Relaxed structures: Fm-3m RbCl(100) on Pm-3m BaSnO3(100)

4 cells of RbCl(100) on 5 of BaSnO3(100), with [01-1] along [012]; the film is strained by −0.5% and −0.5% in the plane and +0.4% along its normal. The learned potential PET-MAD placed the film on the substrate, for up to three pairs of terminations. DFT then relaxed up to 6 Å on each side of the interface, with the rest of the substrate held and the rest of the film rigid, and the same atoms of each slab alone.

The interface (25 Ba, 24 Cl, 75 O, 24 Rb and 25 Sn atoms), relaxed in r2SCAN+rVV10:
173
Lattice="4.1233 8.2465 0 -8.2465 4.1233 0 0 0 51.2" pbc="T T F"
O -2.065 2.06 6.623
O -6.188 6.183 6.623
O -2.065 6.183 6.623
O 2.059 6.183 6.623
O -2.065 10.307 6.623
Ba -8.245 4.122 6.747
Ba -4.122 4.122 6.747
Ba 0.001 4.122 6.747
Ba -4.122 8.245 6.747
Ba 0.001 8.245 6.747
Sn -2.063 2.059 8.662
O 0 2.06 8.684
O -6.184 4.122 8.684
O -2.061 4.122 8.684
Sn -6.186 6.183 8.662
O -4.123 6.183 8.684
Sn -2.063 6.183 8.662
O 0 6.183 8.684
Sn 2.061 6.183 8.662
O -6.184 8.245 8.684
O -2.061 8.245 8.684
O 2.062 8.245 8.684
O -4.123 10.307 8.684
Sn -2.063 10.306 8.662
O 0 10.307 8.684
O -2.063 2.062 10.733
O -6.186 6.185 10.733
O -2.063 6.185 10.733
O 2.061 6.185 10.733
O -2.063 10.309 10.733
Ba -4.126 4.12 10.762
Ba -0.003 4.12 10.762
Ba -4.126 8.244 10.762
Ba -0.002 8.244 10.762
Ba 4.121 8.244 10.762
O -4.123 2.062 12.796
Sn -2.062 2.062 12.796
O 0 2.062 12.796
O -6.185 4.123 12.796
O -2.062 4.123 12.796
O 2.062 4.123 12.796
Sn -6.185 6.185 12.796
O -4.123 6.185 12.796
Sn -2.062 6.185 12.796
O 0 6.185 12.796
Sn 2.062 6.185 12.796
O -2.062 8.247 12.796
O 2.062 8.246 12.796
O -4.123 10.308 12.796
Sn -2.062 10.308 12.796
Ba 0 0 14.858
O -2.062 2.062 14.858
Ba -4.123 4.123 14.858
Ba 0 4.123 14.858
O -6.185 6.185 14.858
O -2.062 6.185 14.858
O 2.062 6.185 14.858
Ba -4.123 8.246 14.858
Ba 0 8.246 14.858
O -2.062 10.308 14.858
O -4.123 2.062 16.919
Sn -2.062 2.062 16.919
O 0 2.062 16.919
O -6.185 4.123 16.919
O -2.062 4.123 16.919
O 2.062 4.123 16.919
Sn -6.185 6.185 16.919
O -4.123 6.185 16.919
Sn -2.062 6.185 16.919
O 0 6.185 16.919
Sn 2.062 6.185 16.919
O -2.062 8.247 16.919
O 2.062 8.246 16.919
O -4.123 10.308 16.919
Sn -2.062 10.308 16.919
Ba 0 0 18.981
O -2.062 2.062 18.981
Ba -4.123 4.123 18.981
Ba 0 4.123 18.981
O -6.185 6.185 18.981
O -2.062 6.185 18.981
O 2.062 6.185 18.981
Ba -4.123 8.246 18.981
Ba 0 8.246 18.981
O -2.062 10.308 18.981
O -4.124 2.062 20.995
Sn -2.066 2.068 21.018
O -6.194 4.127 21.041
O -2.062 4.13 21.035
O -4.128 6.18 21.046
Sn -2.062 6.186 21.03
O 0.006 6.193 21.044
O -2.062 8.243 21.037
O 2.072 8.245 21.038
Sn -2.057 10.304 21.023
O 0.001 2.073 21.059
O 2.063 4.125 21.061
Sn -6.188 6.185 21.055
Sn 2.066 6.19 21.054
O -4.123 10.301 21.061
O -2.135 2.045 23.042
Ba -8.242 4.123 23.143
Ba -4.146 4.156 23.136
O -2.054 6.191 23.083
Ba 0.016 8.22 23.135
O -1.993 10.332 23.061
Ba 0.043 4.141 23.151
O -6.156 6.174 23.152
O 2.029 6.201 23.151
Ba -4.16 8.238 23.155
Sn -2.076 2.087 25.022
O -0.043 2.078 25.01
O -4.074 10.291 25.036
O -2.028 4.128 25.058
Sn -2.064 6.178 25.086
O -2.109 8.236 25.095
Sn -2.04 10.286 25.05
O -4.12 2.071 25.17
O -6.197 4.098 25.236
Sn -6.232 6.182 25.226
O -4.12 6.209 25.222
Sn 2.106 6.212 25.224
O -6.164 8.262 25.214
O 2.068 8.285 25.175
O -0.009 6.167 25.26
Cl -6.845 6.292 27.84
Cl 2.712 6.374 27.844
Rb -3.986 7.675 27.751
Rb -0.124 5.089 27.992
Rb -6.031 3.307 28.225
Rb -2.189 1.177 28.255
Cl -3.1 4.363 28.332
Cl -1.019 8.444 28.355
Cl -2.003 1.244 31.429
Rb 1.093 2.278 31.384
Cl -6.226 3.3 31.433
Cl 0.026 5.314 31.382
Rb 3.063 6.376 31.384
Cl -4.135 7.475 31.358
Rb -3.098 4.382 31.468
Rb -1.031 8.416 31.478
Rb -2.053 1.242 34.693
Cl 1.04 2.273 34.693
Rb -6.176 3.304 34.693
Cl -3.084 4.334 34.693
Rb 0.009 5.365 34.693
Cl 3.101 6.396 34.693
Rb -4.114 7.427 34.693
Cl -1.022 8.458 34.693
Cl -2.053 1.242 37.982
Rb 1.04 2.273 37.982
Cl -6.176 3.304 37.982
Rb -3.084 4.334 37.982
Cl 0.009 5.365 37.982
Rb 3.101 6.396 37.982
Cl -4.114 7.427 37.982
Rb -1.022 8.458 37.982
Rb -2.045 1.25 41.271
Cl 1.044 2.281 41.282
Rb -6.168 3.312 41.271
Cl -3.079 4.343 41.282
Rb 0.016 5.374 41.271
Cl 3.106 6.405 41.282
Rb -4.107 7.435 41.271
Cl -1.018 8.466 41.282
Cl -2.057 1.249 44.535
Rb 1.037 2.278 44.533
Cl -6.18 3.31 44.535
Rb -3.086 4.34 44.533
Cl 0.005 5.372 44.535
Rb 3.099 6.402 44.533
Cl -4.118 7.434 44.535
Rb -1.025 8.463 44.533

The strained slab of Fm-3m RbCl(100) alone (24 Cl and 24 Rb atoms), relaxed in r2SCAN+rVV10:
48
Lattice="4.1233 8.2465 0 -8.2465 4.1233 0 0 0 30.24" pbc="T T F"
Rb -2.044 1.279 6.924
Cl 1.045 2.319 6.926
Rb -6.173 3.347 6.928
Cl -3.085 4.382 6.92
Rb 0.007 5.412 6.934
Cl 3.098 6.439 6.924
Rb -4.113 7.471 6.926
Cl -1.021 8.502 6.922
Cl -2.056 1.28 10.18
Rb 1.04 2.316 10.189
Cl -6.183 3.345 10.184
Rb -3.085 4.369 10.186
Cl 0.007 5.402 10.183
Rb 3.101 6.423 10.187
Cl -4.115 7.458 10.183
Rb -1.023 8.492 10.19
Rb -2.052 1.253 13.478
Cl 1.04 2.284 13.478
Rb -6.175 3.315 13.478
Cl -3.083 4.346 13.478
Rb 0.01 5.376 13.478
Cl 3.102 6.407 13.478
Rb -4.114 7.438 13.478
Cl -1.021 8.469 13.478
Cl -2.052 1.253 16.767
Rb 1.04 2.284 16.767
Cl -6.175 3.315 16.767
Rb -3.083 4.346 16.767
Cl 0.01 5.376 16.767
Rb 3.102 6.407 16.767
Cl -4.114 7.438 16.767
Rb -1.021 8.469 16.767
Rb -2.044 1.262 20.055
Cl 1.045 2.293 20.067
Rb -6.168 3.323 20.055
Cl -3.079 4.354 20.067
Rb 0.017 5.385 20.055
Cl 3.106 6.416 20.067
Rb -4.106 7.447 20.055
Cl -1.017 8.477 20.067
Cl -2.056 1.26 23.32
Rb 1.038 2.289 23.317
Cl -6.179 3.321 23.32
Rb -3.086 4.351 23.317
Cl 0.006 5.383 23.32
Rb 3.099 6.413 23.317
Cl -4.117 7.445 23.32
Rb -1.024 8.475 23.317

The interface (25 Ba, 24 Cl, 75 O, 24 Rb and 25 Sn atoms), relaxed in r2SCAN+rVV10:
173
Lattice="4.1233 8.2465 0 -8.2465 4.1233 0 0 0 51.2" pbc="T T F"
Sn -2.063 2.06 6.612
O -0.001 2.059 6.594
O -6.182 4.122 6.594
O -2.059 4.122 6.594
Sn -6.187 6.184 6.612
O -4.124 6.182 6.594
Sn -2.063 6.184 6.612
O -0.001 6.182 6.594
Sn 2.06 6.184 6.612
O -6.182 8.245 6.594
O -2.059 8.245 6.594
O 2.064 8.245 6.594
O -4.124 10.306 6.594
Sn -2.063 10.307 6.612
O -0.001 10.306 6.594
O -2.062 2.061 8.639
Ba -4.125 4.12 8.585
Ba -0.002 4.12 8.585
O -6.185 6.184 8.639
O -2.062 6.184 8.639
O 2.062 6.184 8.639
Ba -4.125 8.243 8.585
Ba -0.002 8.243 8.585
Ba 4.122 8.243 8.585
O -2.062 10.307 8.639
O -4.123 2.061 10.695
Sn -2.061 2.06 10.7
O 0.001 2.061 10.695
O -6.183 4.122 10.695
O -2.059 4.122 10.695
Sn -6.184 6.183 10.7
O -4.123 6.184 10.695
Sn -2.061 6.183 10.7
O 0.001 6.184 10.695
Sn 2.062 6.183 10.7
O -6.183 8.245 10.695
O -2.059 8.245 10.695
O 2.064 8.245 10.695
O -4.122 10.308 10.695
Sn -2.061 10.306 10.7
Ba 0 0 12.755
O -2.062 2.062 12.755
Ba -4.123 4.123 12.755
Ba 0 4.123 12.755
O -6.185 6.185 12.755
O -2.062 6.185 12.755
O 2.062 6.185 12.755
Ba -4.123 8.246 12.755
Ba 0 8.246 12.755
O -2.062 10.308 12.755
O -4.123 2.062 14.817
Sn -2.062 2.062 14.817
O 0 2.062 14.817
O -6.185 4.123 14.817
O -2.062 4.123 14.817
O 2.062 4.123 14.817
Sn -6.185 6.185 14.817
O -4.123 6.185 14.817
Sn -2.062 6.185 14.817
O 0 6.185 14.817
Sn 2.062 6.185 14.817
O -2.062 8.247 14.817
O 2.062 8.246 14.817
O -4.123 10.308 14.817
Sn -2.062 10.308 14.817
Ba 0 0 16.878
O -2.062 2.062 16.878
Ba -4.123 4.123 16.878
Ba 0 4.123 16.878
O -6.185 6.185 16.878
O -2.062 6.185 16.878
O 2.062 6.185 16.878
Ba -4.123 8.246 16.878
Ba 0 8.246 16.878
O -2.062 10.308 16.878
O -4.123 2.062 18.94
Sn -2.062 2.062 18.94
O 0 2.062 18.94
O -6.185 4.123 18.94
O -2.062 4.123 18.94
O 2.062 4.123 18.94
Sn -6.185 6.185 18.94
O -4.123 6.185 18.94
Sn -2.062 6.185 18.94
O 0 6.185 18.94
Sn 2.062 6.185 18.94
O -2.062 8.247 18.94
O 2.062 8.246 18.94
O -4.123 10.308 18.94
Sn -2.062 10.308 18.94
O -2.065 2.061 21.008
Ba -4.116 4.119 20.98
Ba 0 4.121 20.982
O -6.188 6.197 20.993
O -2.063 6.178 20.993
O 2.07 6.188 21.003
Ba 4.117 8.243 20.983
Ba -4.127 8.252 20.976
Ba 0.005 8.253 20.982
O -2.061 10.304 20.996
O 0.003 2.068 23.045
O -6.186 4.111 22.987
O -4.115 6.188 23.022
O -0.004 6.179 23.007
O -2.067 8.268 23.016
O -4.108 2.071 23.079
Sn -2.048 2.056 23.102
O -2.055 4.126 23.077
Sn -6.184 6.16 23.061
Sn -2.05 6.203 23.061
Sn 2.038 6.19 23.09
O -6.186 8.237 23.064
O 2.064 8.248 23.076
O -4.143 10.3 23.073
Sn -2.06 10.319 23.073
Ba -4.178 8.234 24.928
Ba 0.028 4.093 24.986
Ba -4.038 4.176 24.977
Ba -0.064 8.311 25.008
Ba -4.102 12.298 25.008
O -6.145 6.101 25.083
O 1.975 6.151 25.138
O -2.058 6.265 25.085
O -2.076 10.338 25.108
O -2.005 2.072 25.162
Rb -1.447 1.988 28.044
Rb 0.804 6.145 28.075
Rb -5.612 4.094 28.245
Cl -2.502 4.969 28.195
Cl -6.538 7.261 28.223
Cl -0.332 9.17 28.223
Cl -4.422 11.268 28.209
Rb -3.323 8.097 28.4
Cl -1.372 1.968 31.436
Cl 0.678 6.123 31.418
Cl -5.513 4.051 31.466
Rb -2.393 5.04 31.464
Rb -6.555 7.155 31.474
Cl -3.426 8.16 31.529
Rb -0.32 9.209 31.494
Rb -4.485 11.265 31.488
Rb -1.374 1.978 34.752
Rb -5.497 4.04 34.752
Cl -2.405 5.07 34.752
Rb 0.688 6.101 34.752
Cl -6.528 7.132 34.752
Rb -3.435 8.163 34.752
Cl -0.343 9.194 34.752
Cl -4.466 11.255 34.752
Cl -1.374 1.978 38.041
Cl -5.497 4.04 38.041
Rb -2.405 5.07 38.041
Cl 0.688 6.101 38.041
Rb -6.528 7.132 38.041
Cl -3.435 8.163 38.041
Rb -0.343 9.194 38.041
Rb -4.466 11.255 38.041
Rb -1.366 1.986 41.329
Rb -5.489 4.048 41.329
Cl -2.4 5.079 41.341
Rb 0.696 6.11 41.329
Cl -6.524 7.141 41.341
Rb -3.428 8.171 41.329
Cl -0.339 9.202 41.341
Cl -4.462 11.264 41.341
Cl -1.377 1.985 44.594
Cl -5.501 4.046 44.594
Rb -2.407 5.076 44.592
Cl 0.684 6.108 44.594
Rb -6.53 7.138 44.592
Cl -3.439 8.17 44.594
Rb -0.346 9.199 44.592
Rb -4.469 11.261 44.592
